Relaxed point defects in VBO4 (I-4)

Each is one defect in a periodic cell, named by the atoms that it adds and removes. Nearby atoms may have rearranged, and its site needn't be the most stable one. Unless it was free, the lattice is the bulk crystal's, which may come from another functional.

One O vacancy (B15O59V15, net moment 2 μB), relaxed in r2SCAN:
89
Lattice="9.6448 4.8224 0 4.8224 -9.6448 0 -21.7008 7.2336 -10.8395" pbc="T T T"
V -12.221 2.314 -10.827
O -12.615 10.361 -10.111
O -12.595 0.876 -9.971
O -12.587 5.639 -9.979
O -11.697 -1.321 -9.853
O -17.457 5.705 -9.938
O -7.822 5.719 -9.943
O -16.503 3.521 -9.829
O -11.612 8.222 -9.804
O -11.642 3.478 -9.731
B -7.246 -0.184 -9.136
B -12.045 -0.13 -9.086
B -16.922 4.712 -9.033
B -12.091 4.672 -9.019
B -7.379 5.043 -8.846
O -6.058 5.057 -8.524
O -10.885 0.381 -8.385
O -6.113 0.384 -8.408
O -15.769 5.223 -8.319
O -10.962 5.246 -8.264
O -8.281 -0.56 -8.154
O -13.075 -0.512 -8.087
O -13.15 4.292 -8.088
O -8.278 4.365 -8.065
O -8.309 9.101 -8.104
V -9.615 0.028 -7.296
V -4.871 0.031 -7.284
V -4.82 4.833 -7.286
V -0.029 0.05 -7.226
V -9.701 4.884 -7.183
O -9.167 1.462 -6.474
O -4.569 6.313 -6.525
O -4.473 1.464 -6.446
O 0.434 1.48 -6.422
O -4.431 -3.38 -6.314
O -5.337 -1.172 -6.187
O -10.161 3.613 -6.172
O -0.479 3.673 -6.178
O -0.538 -1.127 -6.11
O -5.298 3.683 -6.145
B -9.601 2.421 -5.478
B -4.792 2.469 -5.452
B 0.066 2.512 -5.461
B -0.056 -2.351 -5.433
B -4.736 -2.263 -5.372
O 1.217 -2.025 -4.777
O -3.59 -1.801 -4.674
O -3.591 2.848 -4.72
O -8.466 2.868 -4.685
O 1.247 2.936 -4.713
O -0.984 6.668 -4.627
O -1.001 -2.883 -4.529
O -5.767 -2.771 -4.466
O -5.816 1.989 -4.541
O -0.938 1.985 -4.549
V 2.478 -2.456 -3.728
V -2.336 2.392 -3.662
V -7.19 2.451 -3.636
V 2.471 2.469 -3.62
V -2.378 -2.399 -3.534
O 2.929 -1.08 -2.827
O -2.806 1.029 -2.773
O 1.948 -3.715 -2.706
O 7.66 -1.024 -2.673
O 1.963 1.118 -2.735
O 2.858 -5.934 -2.638
O 6.786 -3.663 -2.648
O 2.855 3.769 -2.57
O 6.64 1.145 -2.543
O -1.785 -1.148 -2.259
B 2.311 -0.071 -1.956
B 2.268 -4.856 -1.857
B 7.116 -4.795 -1.792
B 7.08 0.005 -1.799
B -2.506 0.065 -1.715
O 1.111 -0.625 -1.378
O 1.072 -5.347 -1.192
O 5.864 -5.268 -1.161
O 5.935 -0.583 -1.081
O 5.856 4.433 -1.149
O 3.272 0.306 -0.915
O 3.243 -4.409 -0.836
O 8.052 -4.375 -0.753
V -0.48 -0.886 -0.803
O 8.111 0.396 -0.813
O 12.898 -4.283 -0.746
V 4.651 -4.906 -0.042
V 4.658 -0.161 -0.04
V 9.506 -0.187 -0.031
